Relaxed structures: I4/mmm ZrH2(101) on P-4m2 Si3Ge(110) [diamond structure (100)]

6 cells of ZrH2(101) on 2 of Si3Ge(110), with [10-1] along [001]; the film is strained by +4.0% and −2.9% in the plane and −0.5% along its normal. The learned potential PET-MAD placed the film on the substrate, for up to three pairs of terminations. DFT then relaxed up to 6 Å on each side of the interface, with the rest of the substrate held and the rest of the film rigid, and the same atoms of each slab alone.

The interface (18 Ge, 56 H, 54 Si and 24 Zr atoms), relaxed in r2SCAN+rVV10:
152
Lattice="0 5.496 0 -10.9406 0 0 0 0 50.4" pbc="T T F"
H -7.76 0.549 7.231
H -2.29 0.549 7.231
H -6.041 2.248 7.225
H -0.571 2.248 7.225
Si -6.902 1.404 8.098
Si -1.432 1.404 8.098
H -10.165 4.768 8.477
H -4.695 4.768 8.477
H -8.977 3.562 8.611
H -3.507 3.562 8.611
Ge -5.541 0.074 9.46
Ge -0.071 0.074 9.46
Si -8.165 2.713 9.518
Si -2.695 2.713 9.518
Si -9.592 1.402 10.832
Si -4.122 1.402 10.832
Si -6.815 4.102 10.832
Si -1.345 4.102 10.832
Si -10.934 2.755 12.212
Si -5.463 2.755 12.212
Ge -8.211 5.493 12.196
Ge -2.741 5.493 12.196
Si -6.842 1.408 13.567
Si -1.372 1.408 13.567
Si -9.567 4.09 13.577
Si -4.097 4.09 13.577
Ge -5.47 0 14.94
Ge 0 0 14.94
Si -8.205 2.748 14.94
Si -2.735 2.748 14.94
Si -9.573 1.401 16.308
Si -4.103 1.401 16.308
Si -6.838 4.095 16.308
Si -1.368 4.095 16.308
Ge -8.205 0 17.675
Ge -2.735 0 17.675
Si -5.47 2.748 17.675
Si 0 2.748 17.675
Si -6.838 1.401 19.043
Si -1.368 1.401 19.043
Si -9.573 4.095 19.043
Si -4.103 4.095 19.043
Ge -5.47 0 20.41
Ge 0 0 20.41
Si -8.205 2.748 20.41
Si -2.735 2.748 20.41
Si -9.573 1.401 21.778
Si -4.103 1.401 21.778
Si -6.838 4.095 21.778
Si -1.368 4.095 21.778
Ge -8.205 0 23.145
Ge -2.735 0 23.145
Si -5.47 2.748 23.145
Si 0 2.748 23.145
Si -6.838 1.401 24.513
Si -1.368 1.401 24.513
Si -9.573 4.095 24.513
Si -4.103 4.095 24.513
Ge -5.47 0 25.881
Ge 0 0 25.881
Si -8.205 2.748 25.881
Si -2.735 2.748 25.881
Si -4.113 1.425 27.24
Si -6.763 4.019 27.184
Si -9.601 1.422 27.266
Si -1.424 4.14 27.317
Ge -8.127 5.429 28.419
Ge -2.806 0.113 28.716
Si -5.441 2.737 28.661
Si -0.063 2.769 28.695
Si -9.416 4.064 29.844
Si -6.828 1.263 29.9
Si -4.191 4.177 30.087
Si -1.484 1.572 30.216
Si -8.591 2.284 31.059
Si -2.469 3.386 31.446
Ge -5.687 5.404 31.523
Ge -9.598 0.116 31.647
Si -1.148 5.352 31.813
Si -6.583 3.049 32.016
H -3.264 1.153 33.358
H -6.948 1.182 33.509
H -8.77 4.007 33.505
H -10.541 1.323 33.555
H -4.998 3.873 33.585
H -1.301 3.921 33.685
Zr -5.08 1.945 33.921
Zr -3.183 4.72 33.922
Zr -1.45 2.008 33.971
Zr -8.701 2.111 33.952
Zr -6.874 4.775 34.083
Zr -10.536 4.862 34.109
H -5.008 0.06 34.739
H -3.267 2.812 34.719
H -1.444 0.127 34.8
H -8.686 0.167 34.775
H -6.874 2.842 34.796
H -10.547 2.9 34.761
H -3.233 4.68 36.04
H -8.706 1.948 36.096
H -5.057 1.929 36.063
H -1.42 1.952 36.065
H -6.882 4.682 36.143
H -10.534 4.696 36.177
Zr -8.711 0.037 36.823
Zr -5.049 0.024 36.798
Zr -1.436 0.036 36.812
Zr -10.523 2.767 36.809
Zr -6.879 2.753 36.795
Zr -3.239 2.777 36.785
H -10.543 0.815 37.497
H -6.873 0.802 37.489
H -3.244 0.818 37.482
H -8.701 3.557 37.493
H -5.056 3.554 37.482
H -1.417 3.561 37.482
H -10.526 2.534 38.869
H -6.879 2.534 38.869
H -3.232 2.534 38.869
H -8.702 5.282 38.869
H -5.055 5.282 38.869
H -1.409 5.282 38.869
Zr -10.525 0.591 39.539
Zr -6.878 0.591 39.539
Zr -3.232 0.591 39.539
Zr -8.702 3.339 39.539
Zr -5.055 3.339 39.539
Zr -1.408 3.339 39.539
H -8.701 1.386 40.291
H -5.054 1.386 40.291
H -1.407 1.386 40.291
H -10.524 4.134 40.291
H -6.877 4.134 40.291
H -3.231 4.134 40.291
H -10.522 0.374 41.667
H -6.875 0.374 41.667
H -3.229 0.374 41.667
H -8.699 3.122 41.667
H -5.052 3.122 41.667
H -1.405 3.122 41.667
Zr -8.696 1.159 42.311
Zr -5.05 1.159 42.311
Zr -1.403 1.159 42.311
Zr -10.52 3.907 42.311
Zr -6.873 3.907 42.311
Zr -3.226 3.907 42.311
H -10.518 2.018 43.182
H -6.871 2.018 43.182
H -3.224 2.018 43.182
H -8.694 4.766 43.182
H -5.047 4.766 43.182
H -1.401 4.766 43.182

The strained slab of I4/mmm ZrH2(101) alone (48 H and 24 Zr atoms), relaxed in r2SCAN+rVV10:
72
Lattice="0 5.496 0 -10.9406 0 0 0 0 23.04" pbc="T T F"
H -10.544 1.499 6.547
H -6.897 1.5 6.548
H -3.25 1.499 6.547
H -8.72 4.247 6.547
H -5.074 4.247 6.548
H -1.427 4.247 6.547
Zr -8.721 2.357 7.413
Zr -5.074 2.358 7.414
Zr -1.427 2.357 7.413
Zr -10.544 5.105 7.413
Zr -6.897 5.106 7.414
Zr -3.25 5.105 7.414
H -8.721 0.395 8.024
H -5.073 0.395 8.024
H -1.427 0.395 8.024
H -10.544 3.143 8.024
H -6.897 3.143 8.024
H -3.25 3.143 8.024
H -8.719 2.105 9.418
H -5.072 2.105 9.418
H -1.425 2.105 9.418
H -10.542 4.853 9.418
H -6.896 4.853 9.418
H -3.248 4.853 9.418
Zr -8.719 0.139 10.14
Zr -5.072 0.139 10.14
Zr -1.425 0.138 10.14
Zr -10.542 2.886 10.14
Zr -6.895 2.886 10.14
Zr -3.248 2.886 10.14
H -10.542 0.934 10.819
H -6.895 0.934 10.82
H -3.248 0.934 10.819
H -8.719 3.682 10.82
H -5.072 3.682 10.82
H -1.425 3.682 10.819
H -10.54 2.611 12.195
H -6.893 2.611 12.195
H -3.246 2.611 12.195
H -8.716 5.359 12.195
H -5.069 5.359 12.195
H -1.422 5.359 12.195
Zr -10.539 0.668 12.865
Zr -6.892 0.668 12.865
Zr -3.245 0.668 12.865
Zr -8.716 3.416 12.865
Zr -5.069 3.416 12.865
Zr -1.422 3.416 12.865
H -8.715 1.463 13.617
H -5.068 1.463 13.617
H -1.421 1.463 13.617
H -10.538 4.211 13.617
H -6.891 4.211 13.617
H -3.244 4.211 13.617
H -10.536 0.451 14.993
H -6.889 0.451 14.993
H -3.243 0.451 14.993
H -8.713 3.199 14.993
H -5.066 3.199 14.993
H -1.419 3.199 14.993
Zr -8.71 1.236 15.637
Zr -5.063 1.236 15.637
Zr -1.416 1.236 15.637
Zr -10.534 3.984 15.637
Zr -6.887 3.984 15.637
Zr -3.24 3.984 15.637
H -10.531 2.094 16.509
H -6.885 2.094 16.509
H -3.238 2.094 16.509
H -8.708 4.842 16.509
H -5.061 4.842 16.509
H -1.414 4.842 16.509
